Relaxed structures from a DFT study of Mo((CH3)3CN)2(N(CH3)2)2 adsorbed on Mo(110) precovered with 3.4 C2H5 per nm²

They can include metastable forms and reference structures, such as a clean host or a free molecule. Learned potentials proposed many of the starting structures, and made any amorphous part.

A slab (C24H60Mo101N4), relaxed in rev-vdW-DF2 with the first 50 atoms held:
189
Lattice="13.6343 0 0 -4.5448 12.8545 0 0 0 25" pbc="T T F"
Mo 0 0 6
Mo 2.727 0 6
Mo 5.454 0 6
Mo 8.181 0 6
Mo 10.907 0 6
Mo -0.909 2.571 6
Mo 1.818 2.571 6
Mo 4.545 2.571 6
Mo 7.272 2.571 6
Mo 9.998 2.571 6
Mo -1.818 5.142 6
Mo 0.909 5.142 6
Mo 3.636 5.142 6
Mo 6.363 5.142 6
Mo 9.089 5.142 6
Mo -2.727 7.713 6
Mo 0 7.713 6
Mo 2.727 7.713 6
Mo 5.454 7.713 6
Mo 8.181 7.713 6
Mo -3.636 10.284 6
Mo -0.909 10.284 6
Mo 1.818 10.284 6
Mo 4.545 10.284 6
Mo 7.272 10.284 6
Mo 0.909 1.286 8.226
Mo 3.636 1.286 8.226
Mo 6.363 1.286 8.226
Mo 9.089 1.286 8.226
Mo 11.816 1.286 8.226
Mo 0 3.856 8.226
Mo 2.727 3.856 8.226
Mo 5.454 3.856 8.226
Mo 8.181 3.856 8.226
Mo 10.907 3.856 8.226
Mo -0.909 6.427 8.226
Mo 1.818 6.427 8.226
Mo 4.545 6.427 8.226
Mo 7.272 6.427 8.226
Mo 9.999 6.427 8.226
Mo -1.818 8.998 8.226
Mo 0.909 8.998 8.226
Mo 3.636 8.998 8.226
Mo 6.363 8.998 8.226
Mo 9.089 8.998 8.226
Mo -2.727 11.569 8.226
Mo 0 11.569 8.226
Mo 2.727 11.569 8.226
Mo 5.454 11.569 8.226
Mo 8.181 11.569 8.226
Mo 10.015 2.588 10.43
Mo 9.086 5.148 10.446
Mo -1.824 5.156 10.438
Mo -0.011 7.712 10.432
Mo 5.436 7.734 10.436
Mo 8.165 7.71 10.439
Mo 1.804 10.269 10.414
Mo 9.994 10.279 10.438
Mo 0.015 0.001 10.467
Mo 2.731 0.009 10.453
Mo 8.178 0.013 10.465
Mo 10.881 0.03 10.457
Mo 4.595 2.549 10.485
Mo -0.878 2.571 10.457
Mo 1.831 2.557 10.466
Mo 7.316 2.551 10.473
Mo 0.905 5.144 10.486
Mo 3.644 5.137 10.461
Mo 6.349 5.138 10.461
Mo -2.723 7.714 10.47
Mo 2.739 7.691 10.473
Mo -0.927 10.291 10.455
Mo 4.5 10.299 10.465
Mo 7.236 10.302 10.466
Mo 0.939 12.831 10.477
Mo 10.969 3.9 12.514
Mo 0.842 8.969 12.505
Mo 3.678 1.232 12.603
Mo 11.856 1.24 12.557
Mo 0.028 3.849 12.624
Mo 5.517 3.805 12.594
Mo 2.701 3.931 12.612
Mo 8.221 3.896 12.597
Mo 1.782 6.478 12.626
Mo 7.224 6.488 12.564
Mo -1.896 9.028 12.63
Mo 3.67 8.977 12.552
Mo 6.367 8.988 12.591
Mo 9.058 9.059 12.593
Mo 0.024 11.541 12.557
Mo 8.13 11.572 12.556
Mo 0.96 1.268 12.685
Mo 9.154 1.371 12.73
Mo -0.935 6.432 12.675
Mo 4.554 6.364 12.711
Mo 9.92 6.441 12.656
Mo 2.679 11.52 12.703
Mo -2.743 11.565 12.659
Mo 5.41 11.552 12.92
Mo 6.447 1.311 13.114
C 4.283 4.694 14.334
C 2.216 0.496 14.399
C -1.21 4.563 14.398
C 8.389 5.77 14.378
C 0.629 7.382 14.372
H 11.34 4.228 14.525
H -0.497 7.214 14.504
H 0.581 8.511 14.522
C -3.082 9.714 14.461
H 3.24 0.943 14.598
H 5.031 3.894 14.63
H 3.284 4.207 14.614
H -1.397 5.673 14.553
H 9.496 9.273 14.593
H -3.331 10.8 14.634
H 11.451 0.361 14.695
H 0.37 1.743 14.659
H 11.722 2.166 14.655
H 8.226 4.701 14.666
H 7.417 6.278 14.671
H 10.451 6.682 14.672
H 4.391 6.931 14.721
H 3.983 9.671 14.829
H -2.183 12.304 14.753
Mo 3.762 12.777 14.796
N 9.717 1.546 14.895
H 2.326 8.982 14.929
N 2.429 11.085 14.864
N 5.392 11.501 14.909
H 0.453 10.343 15.043
N 6.696 1.194 15.095
C 11.132 1.333 15.113
H 6.581 9.005 15.086
H 8.047 11.212 15.064
H 0.619 12.13 15.09
C 4.506 5.908 15.234
C 9.507 6.363 15.23
C 1.182 1.206 15.26
C 2.976 9.8 15.267
C 1.079 11.182 15.408
H 8.319 2.976 15.475
H 10.009 3.551 15.524
H 1.584 5.787 15.536
H 0.592 4.091 15.576
C 9.343 2.692 15.709
C -0.5 4.106 15.693
H 5.513 5.907 15.673
C 1.265 6.83 15.662
H 9.172 7.283 15.731
H -1.994 8.22 15.678
C -2.314 9.272 15.724
H 6.474 3.719 15.819
H 0.63 0.501 15.899
H 1.623 2.009 15.871
H 4.152 2.099 15.885
H -1.409 9.884 15.851
H -0.804 3.093 15.983
H 9.883 5.653 15.986
H 3.762 5.967 16.043
H 2.149 7.41 15.95
C 6.143 9.371 16.039
C 6.127 10.916 16.064
C 7.617 11.326 16.08
H 11.403 1.337 16.189
H 5.155 8.918 16.169
H 4.354 0.401 16.407
C 6.197 1.623 16.438
H 3.077 9.712 16.371
H 7.768 12.356 16.417
H -0.738 4.771 16.543
H 0.559 6.862 16.513
H 1.069 11.131 16.518
C 4.677 1.432 16.586
H -2.925 9.392 16.638
C 6.443 3.132 16.747
H 9.422 2.451 16.791
H 8.186 10.666 16.754
H 6.789 8.997 16.85
H 7.377 3.301 17.296
H 8.005 0.916 17.449
H 5.623 3.526 17.366
H 4.422 11.083 17.43
C 5.475 11.398 17.371
H 5.515 12.498 17.433
H 2.126 12.581 17.444
C 6.911 0.796 17.523
H 4.374 1.707 17.609
H 6.001 10.992 18.251
H 6.615 1.134 18.529

A slab (C24H60Mo101N4), relaxed in rev-vdW-DF2 with the first 50 atoms held:
189
Lattice="13.6343 0 0 -4.5448 12.8545 0 0 0 25" pbc="T T F"
Mo 0 0 6
Mo 2.727 0 6
Mo 5.454 0 6
Mo 8.181 0 6
Mo 10.907 0 6
Mo -0.909 2.571 6
Mo 1.818 2.571 6
Mo 4.545 2.571 6
Mo 7.272 2.571 6
Mo 9.998 2.571 6
Mo -1.818 5.142 6
Mo 0.909 5.142 6
Mo 3.636 5.142 6
Mo 6.363 5.142 6
Mo 9.089 5.142 6
Mo -2.727 7.713 6
Mo 0 7.713 6
Mo 2.727 7.713 6
Mo 5.454 7.713 6
Mo 8.181 7.713 6
Mo -3.636 10.284 6
Mo -0.909 10.284 6
Mo 1.818 10.284 6
Mo 4.545 10.284 6
Mo 7.272 10.284 6
Mo 0.909 1.286 8.226
Mo 3.636 1.286 8.226
Mo 6.363 1.286 8.226
Mo 9.089 1.286 8.226
Mo 11.816 1.286 8.226
Mo 0 3.856 8.226
Mo 2.727 3.856 8.226
Mo 5.454 3.856 8.226
Mo 8.181 3.856 8.226
Mo 10.907 3.856 8.226
Mo -0.909 6.427 8.226
Mo 1.818 6.427 8.226
Mo 4.545 6.427 8.226
Mo 7.272 6.427 8.226
Mo 9.999 6.427 8.226
Mo -1.818 8.998 8.226
Mo 0.909 8.998 8.226
Mo 3.636 8.998 8.226
Mo 6.363 8.998 8.226
Mo 9.089 8.998 8.226
Mo -2.727 11.569 8.226
Mo 0 11.569 8.226
Mo 2.727 11.569 8.226
Mo 5.454 11.569 8.226
Mo 8.181 11.569 8.226
Mo 10.009 2.581 10.423
Mo 9.08 5.145 10.428
Mo -1.818 5.152 10.412
Mo -2.719 7.728 10.448
Mo -0.013 7.716 10.435
Mo 8.156 7.705 10.448
Mo -0.911 10.291 10.44
Mo 1.804 10.271 10.414
Mo 9.994 10.27 10.437
Mo 0.004 -0.001 10.456
Mo 2.733 0.004 10.452
Mo 8.176 0.011 10.467
Mo 10.877 0.026 10.459
Mo -0.88 2.57 10.453
Mo 1.824 2.555 10.461
Mo 4.59 2.555 10.484
Mo 7.309 2.552 10.472
Mo 0.904 5.145 10.487
Mo 3.644 5.138 10.463
Mo 6.355 5.148 10.484
Mo 2.736 7.692 10.473
Mo 5.45 7.721 10.457
Mo 4.5 10.295 10.467
Mo 7.238 10.298 10.475
Mo 0.938 12.836 10.477
Mo 10.974 3.881 12.488
Mo 9.957 6.427 12.537
Mo 0.832 8.966 12.507
Mo 3.673 1.24 12.608
Mo 11.854 1.225 12.558
Mo 5.509 3.806 12.616
Mo 0.02 3.858 12.626
Mo 2.692 3.925 12.61
Mo 8.214 3.915 12.592
Mo 1.764 6.484 12.63
Mo 3.669 8.977 12.551
Mo 6.368 8.989 12.579
Mo 9.089 9.059 12.614
Mo 0.019 11.538 12.559
Mo -2.716 11.61 12.587
Mo 8.156 11.561 12.56
Mo 0.947 1.283 12.68
Mo 9.147 1.38 12.73
Mo -0.957 6.423 12.665
Mo 4.538 6.35 12.709
Mo 7.287 6.466 12.682
Mo -1.931 9.029 12.668
Mo 2.672 11.516 12.701
Mo 5.399 11.549 12.931
Mo 6.428 1.317 13.093
C 4.207 4.674 14.321
C 2.16 0.426 14.376
C -1.269 4.577 14.394
C 8.612 5.723 14.377
C 0.569 7.395 14.363
H 11.299 4.189 14.516
H -0.566 7.24 14.459
H 0.522 8.534 14.485
H 3.204 0.793 14.603
H 11.717 2.156 14.627
H 4.977 3.911 14.647
H 3.219 4.137 14.577
H -1.501 5.674 14.564
H 9.697 5.993 14.581
H 9.378 9.154 14.645
C -3.13 9.38 14.615
H 11.433 0.35 14.664
H 0.359 1.732 14.653
H 8.563 4.641 14.65
H 4.274 6.92 14.695
H -2.33 12.202 14.682
H 6.835 6.987 14.8
Mo 3.732 12.798 14.793
N 9.712 1.549 14.909
H 3.925 9.68 14.866
H -3.129 10.44 14.937
N 2.382 11.11 14.86
N 5.362 11.523 14.916
H 2.264 9.01 14.982
N 6.675 1.209 15.083
C 11.129 1.324 15.091
H 6.299 9.023 15.148
H 0.394 10.376 15.064
H 8.011 11.081 15.072
H 0.572 12.165 15.052
C 1.159 1.166 15.248
C 4.323 5.896 15.224
C 7.729 6.529 15.32
C 2.92 9.832 15.298
C 1.027 11.224 15.398
H 0.569 4.067 15.502
H 8.345 2.98 15.561
H -2.592 7.481 15.602
H 10.045 3.515 15.662
H 6.509 3.724 15.737
C -0.519 4.104 15.661
H 1.397 5.838 15.662
C 1.116 6.897 15.713
H 8.271 7.387 15.743
H 4.12 2.096 15.78
C 9.358 2.659 15.783
H 5.261 5.897 15.789
C -2.543 8.566 15.784
H 0.585 0.481 15.89
H 1.633 1.952 15.855
H 3.486 5.96 15.931
H -0.829 3.096 15.961
H 2.006 7.461 16.017
H -1.485 8.827 15.952
H 7.316 5.917 16.139
C 6.016 9.428 16.139
C 6.083 10.969 16.095
C 7.592 11.304 16.074
H 11.428 1.319 16.16
H 7.796 12.349 16.323
H 4.314 0.434 16.41
C 6.152 1.661 16.409
H 5.026 9.041 16.404
H 3.015 9.779 16.405
C 4.629 1.476 16.532
H -0.711 4.771 16.519
H 0.369 7.005 16.521
H 1.017 11.209 16.508
C 6.404 3.175 16.683
H -3.078 8.775 16.731
H 9.424 2.354 16.85
H 8.131 10.677 16.802
H 6.734 9.042 16.878
H 5.555 3.608 17.234
H 7.305 3.346 17.287
C 5.464 11.541 17.382
H 5.559 12.638 17.403
C 6.838 0.851 17.525
H 7.932 0.967 17.479
H 4.302 1.809 17.53
H 4.396 11.28 17.452
H 2.052 12.636 17.457
H 5.969 11.141 18.276
H 6.514 1.206 18.517

A slab (C24H60Mo101N4), relaxed in rev-vdW-DF2 with the first 50 atoms held:
189
Lattice="13.6343 0 0 -4.5448 12.8545 0 0 0 25" pbc="T T F"
Mo 0 0 6
Mo 2.727 0 6
Mo 5.454 0 6
Mo 8.181 0 6
Mo 10.907 0 6
Mo -0.909 2.571 6
Mo 1.818 2.571 6
Mo 4.545 2.571 6
Mo 7.272 2.571 6
Mo 9.998 2.571 6
Mo -1.818 5.142 6
Mo 0.909 5.142 6
Mo 3.636 5.142 6
Mo 6.363 5.142 6
Mo 9.089 5.142 6
Mo -2.727 7.713 6
Mo 0 7.713 6
Mo 2.727 7.713 6
Mo 5.454 7.713 6
Mo 8.181 7.713 6
Mo -3.636 10.284 6
Mo -0.909 10.284 6
Mo 1.818 10.284 6
Mo 4.545 10.284 6
Mo 7.272 10.284 6
Mo 0.909 1.286 8.226
Mo 3.636 1.286 8.226
Mo 6.363 1.286 8.226
Mo 9.089 1.286 8.226
Mo 11.816 1.286 8.226
Mo 0 3.856 8.226
Mo 2.727 3.856 8.226
Mo 5.454 3.856 8.226
Mo 8.181 3.856 8.226
Mo 10.907 3.856 8.226
Mo -0.909 6.427 8.226
Mo 1.818 6.427 8.226
Mo 4.545 6.427 8.226
Mo 7.272 6.427 8.226
Mo 9.999 6.427 8.226
Mo -1.818 8.998 8.226
Mo 0.909 8.998 8.226
Mo 3.636 8.998 8.226
Mo 6.363 8.998 8.226
Mo 9.089 8.998 8.226
Mo -2.727 11.569 8.226
Mo 0 11.569 8.226
Mo 2.727 11.569 8.226
Mo 5.454 11.569 8.226
Mo 8.181 11.569 8.226
Mo 13.621 0 10.444
Mo 10.007 2.587 10.433
Mo -1.812 5.143 10.416
Mo 9.087 5.153 10.427
Mo -0.022 7.713 10.431
Mo 2.726 7.699 10.448
Mo 8.158 7.707 10.441
Mo -3.63 10.268 10.446
Mo 1.804 10.272 10.403
Mo -1.809 12.851 10.45
Mo 8.178 0.011 10.468
Mo 10.876 0.035 10.461
Mo 4.598 2.543 10.474
Mo 7.309 2.542 10.465
Mo -0.887 2.584 10.457
Mo 1.834 2.557 10.459
Mo 0.9 5.138 10.48
Mo 3.652 5.135 10.456
Mo 6.372 5.138 10.465
Mo -2.71 7.725 10.486
Mo 5.454 7.708 10.461
Mo -0.919 10.277 10.461
Mo 4.5 10.295 10.465
Mo 7.229 10.3 10.472
Mo 0.933 12.829 10.489
Mo 10.973 3.928 12.502
Mo 9.938 6.416 12.546
Mo 0.861 8.927 12.483
Mo 8.147 11.584 12.543
Mo 11.871 1.244 12.583
Mo 0.944 1.276 12.612
Mo 3.643 1.284 12.646
Mo 5.508 3.8 12.585
Mo 2.805 3.855 12.606
Mo 8.204 3.912 12.583
Mo 1.851 6.403 12.575
Mo 4.548 6.365 12.633
Mo 3.652 8.979 12.551
Mo 6.348 9.01 12.576
Mo 9.072 9.058 12.595
Mo -2.703 11.616 12.574
Mo 0.015 11.55 12.558
Mo 9.151 1.386 12.728
Mo 0.016 3.872 12.663
Mo -0.905 6.525 12.729
Mo 7.251 6.468 12.686
Mo 2.666 11.489 12.714
Mo -1.946 9.02 12.833
Mo 5.384 11.559 12.935
Mo 6.445 1.278 13.066
C -1.246 4.674 14.346
C 2.049 0.415 14.397
C 2.882 5.531 14.413
C 8.508 5.674 14.377
C -0.364 8 14.417
H 0.63 8.596 14.36
H 9.086 9.391 14.542
H -2.448 12.137 14.544
H 3.143 0.667 14.568
H 11.698 2.202 14.6
H 0.646 3.469 14.592
H 11.365 4.272 14.6
H 2.819 4.413 14.638
H 8.452 4.592 14.646
H -1.355 5.757 14.628
H 9.577 5.966 14.615
H 6.775 7.068 14.638
H -1.117 8.856 14.605
H 11.436 0.388 14.678
C 10.233 9.377 14.683
H 1.904 5.911 14.799
H 5 6.13 14.796
Mo 3.721 12.795 14.798
N 9.697 1.569 14.905
H 3.86 9.589 14.901
N 2.375 11.087 14.881
N 5.359 11.551 14.926
N 6.647 1.211 15.05
H -3.256 10.425 15.001
H 0.563 12.154 15.012
C 11.119 1.368 15.084
H 8.014 11.344 15.112
C -0.178 4.006 15.195
C 7.548 6.467 15.241
H 2.194 8.995 15.225
H 6.496 9.124 15.16
H 0.397 10.374 15.207
C 3.996 6.105 15.294
H 6.024 3.726 15.414
C 2.9 9.826 15.396
C 1.029 11.25 15.435
H 0.231 0.915 15.52
H 4.037 2.035 15.644
H 8.304 2.962 15.578
H 9.988 3.559 15.602
H 3.76 7.127 15.621
C 1.323 0.933 15.654
H 10.514 7.439 15.712
C 9.337 2.683 15.769
H -0.574 3.209 15.839
H 0.377 4.725 15.813
H 8.059 7.25 15.815
H 1.624 1.967 15.873
H 6.951 5.836 15.914
H 0.761 6.871 15.922
C -0.154 7.479 15.864
C 10.423 8.513 15.939
C 6.094 9.486 16.126
C 6.088 11.026 16.111
C 7.581 11.431 16.128
H 11.426 1.396 16.15
H 4.176 5.479 16.187
H -0.991 6.865 16.224
C 6.069 1.743 16.319
H 5.107 9.042 16.282
H 4.296 0.419 16.375
C 4.559 1.481 16.439
C 6.182 3.286 16.416
H 1.559 0.321 16.544
H -2.306 8.814 16.485
H 3.087 9.875 16.49
H 1.047 11.356 16.54
H 7.741 12.451 16.491
H -0.028 8.311 16.581
H 9.581 8.638 16.645
H 9.453 2.406 16.839
H 7.144 3.632 16.813
H 8.151 10.756 16.786
H 6.757 9.119 16.926
H 5.402 3.673 17.089
H 4.202 1.855 17.412
C 5.424 11.562 17.391
H 5.464 12.664 17.409
H 6.596 0.006 17.544
C 6.779 1.091 17.52
H 7.865 1.258 17.484
H 4.37 11.251 17.456
H 5.941 11.193 18.291
H 6.41 1.514 18.468

A slab (C12H30Mo100), relaxed in rev-vdW-DF2 with the first 50 atoms held:
142
Lattice="13.6343 0 0 -4.5448 12.8545 0 0 0 25" pbc="T T F"
Mo 0 0 6
Mo 2.727 0 6
Mo 5.454 0 6
Mo 8.181 0 6
Mo 10.907 0 6
Mo -0.909 2.571 6
Mo 1.818 2.571 6
Mo 4.545 2.571 6
Mo 7.272 2.571 6
Mo 9.998 2.571 6
Mo -1.818 5.142 6
Mo 0.909 5.142 6
Mo 3.636 5.142 6
Mo 6.363 5.142 6
Mo 9.089 5.142 6
Mo -2.727 7.713 6
Mo 0 7.713 6
Mo 2.727 7.713 6
Mo 5.454 7.713 6
Mo 8.181 7.713 6
Mo -3.636 10.284 6
Mo -0.909 10.284 6
Mo 1.818 10.284 6
Mo 4.545 10.284 6
Mo 7.272 10.284 6
Mo 0.909 1.286 8.226
Mo 3.636 1.286 8.226
Mo 6.363 1.286 8.226
Mo 9.089 1.286 8.226
Mo 11.816 1.286 8.226
Mo 0 3.856 8.226
Mo 2.727 3.856 8.226
Mo 5.454 3.856 8.226
Mo 8.181 3.856 8.226
Mo 10.907 3.856 8.226
Mo -0.909 6.427 8.226
Mo 1.818 6.427 8.226
Mo 4.545 6.427 8.226
Mo 7.272 6.427 8.226
Mo 9.999 6.427 8.226
Mo -1.818 8.998 8.226
Mo 0.909 8.998 8.226
Mo 3.636 8.998 8.226
Mo 6.363 8.998 8.226
Mo 9.089 8.998 8.226
Mo -2.727 11.569 8.226
Mo 0 11.569 8.226
Mo 2.727 11.569 8.226
Mo 5.454 11.569 8.226
Mo 8.181 11.569 8.226
Mo 7.279 2.558 10.447
Mo 9.983 2.557 10.428
Mo 9.086 5.132 10.447
Mo 11.811 5.144 10.43
Mo -2.708 7.721 10.449
Mo -0.001 7.717 10.441
Mo 1.822 10.302 10.424
Mo 9.999 10.274 10.446
Mo 0.021 0.002 10.47
Mo 2.72 0.011 10.455
Mo 5.459 0.006 10.456
Mo 10.906 0.002 10.451
Mo -0.894 2.573 10.461
Mo 1.812 2.567 10.471
Mo 4.55 2.589 10.452
Mo 0.896 5.147 10.494
Mo 3.629 5.147 10.468
Mo 6.363 5.15 10.492
Mo 2.73 7.704 10.473
Mo 5.451 7.709 10.469
Mo 8.165 7.695 10.454
Mo -0.909 10.29 10.463
Mo 4.538 10.286 10.456
Mo 7.27 10.282 10.454
Mo 3.64 12.851 10.458
Mo 3.667 1.24 12.586
Mo 6.369 1.291 12.597
Mo 9.085 1.307 12.6
Mo 11.805 1.254 12.566
Mo 5.494 3.811 12.593
Mo 10.974 3.812 12.574
Mo 0.005 3.859 12.646
Mo 2.688 3.932 12.616
Mo 8.234 3.879 12.63
Mo 9.977 6.422 12.55
Mo -1.898 9.036 12.638
Mo 0.878 9.005 12.589
Mo 3.659 9.018 12.56
Mo 6.357 9.01 12.583
Mo 9.067 9.062 12.596
Mo 0.073 11.521 12.568
Mo 2.741 11.579 12.603
Mo 5.433 11.578 12.601
Mo 8.114 11.599 12.574
Mo 0.936 1.271 12.708
Mo -0.954 6.428 12.69
Mo 4.525 6.375 12.719
Mo 7.299 6.448 12.7
Mo 1.77 6.506 12.65
Mo -2.721 11.57 12.668
C 4.254 4.632 14.346
C 2.256 0.516 14.415
C -1.331 4.543 14.432
C 8.622 5.629 14.375
C 0.619 7.488 14.401
H -0.501 7.282 14.518
H 0.577 8.64 14.523
C -3.116 9.69 14.461
H 3.266 0.989 14.647
H 0.319 1.655 14.645
H 3.282 4.069 14.592
H 11.234 4.15 14.576
H -1.519 5.644 14.621
H 9.691 5.959 14.585
H 9.438 9.311 14.596
H 5.051 3.906 14.702
H 8.624 4.54 14.685
H 4.189 6.896 14.689
H 6.85 6.966 14.734
H -3.284 10.782 14.678
H -2.126 12.319 14.747
C 4.305 5.877 15.222
C 1.173 1.177 15.251
C 7.693 6.424 15.285
H 0.509 4.034 15.537
H -2.322 8.017 15.634
C -0.584 4.008 15.671
C -2.36 9.117 15.677
H -1.326 9.495 15.713
H 5.238 5.944 15.788
H 1.416 5.988 15.792
C 1.221 7.069 15.753
H 8.223 7.237 15.8
H 0.643 0.452 15.886
H 1.555 2.011 15.856
H -0.876 2.968 15.869
H 3.466 5.905 15.927
H 2.162 7.607 15.927
H 7.194 5.777 16.021
H -0.822 4.603 16.571
H 0.537 7.311 16.587
H -2.851 9.399 16.626
